Relaxed crystal structures

KRhS2 (R-3m), relaxed in r2SCANh:
{"group": "R-3m", "cell": {"a": 3.665, "c": 20.458}, "sites": [["K", "3a", 0, 0, 0], ["Rh", "3b", 0, 0, 0.5], ["S", "6c", 0, 0, 0.223]]}

NaScS2 (R-3m), relaxed in r2SCANh:
{"group": "R-3m", "cell": {"a": 3.756, "c": 19.679}, "sites": [["Na", "3a", 0, 0, 0], ["Sc", "3b", 0, 0, 0.5], ["S", "6c", 0, 0, 0.2391]]}

CuBS2 (I-42d), relaxed in r2SCANh:
{"group": "I-42d", "cell": {"a": 4.999, "c": 9.003}, "sites": [["Cu", "4a", 0, 0, 0], ["B", "4b", 0, 0, 0.5], ["S", "8d", 0.3048, 0.25, 0.125]]}

CuBS2 (Pna21), relaxed in r2SCANh:
{"group": "Pna2_1", "cell": {"a": 5.744, "b": 6.98, "c": 5.634}, "sites": [["Cu", "4a", 0.0849, 0.626, 0.989], ["B", "4a", 0.0628, 0.1261, -0.0198], ["S", "4a", 0.0544, 0.1005, 0.3286], ["S", "4a", 0.1106, 0.6487, 0.385]]}

BeRuS2 (P3m1), relaxed in r2SCANh:
{"group": "P3m1", "cell": {"a": 3.373, "c": 5.979}, "sites": [["Ru", "1a", 0, 0, 0], ["S", "1b", "1/3", "2/3", 0.3414], ["S", "1c", "2/3", "1/3", 0.8164], ["Be", "1c", "2/3", "1/3", 0.4671]]}

MgBeS2 (P3m1), relaxed in r2SCANh:
{"group": "P3m1", "cell": {"a": 3.617, "c": 5.922}, "sites": [["Mg", "1a", 0, 0, 0], ["S", "1b", "1/3", "2/3", 0.3278], ["S", "1c", "2/3", "1/3", 0.8034], ["Be", "1c", "2/3", "1/3", 0.4641]]}

NaIrS2 (R-3m), relaxed in r2SCANh:
{"group": "R-3m", "cell": {"a": 3.634, "c": 18.529}, "sites": [["Na", "3a", 0, 0, 0], ["Ir", "3b", 0, 0, 0.5], ["S", "6c", 0, 0, 0.2293]]}
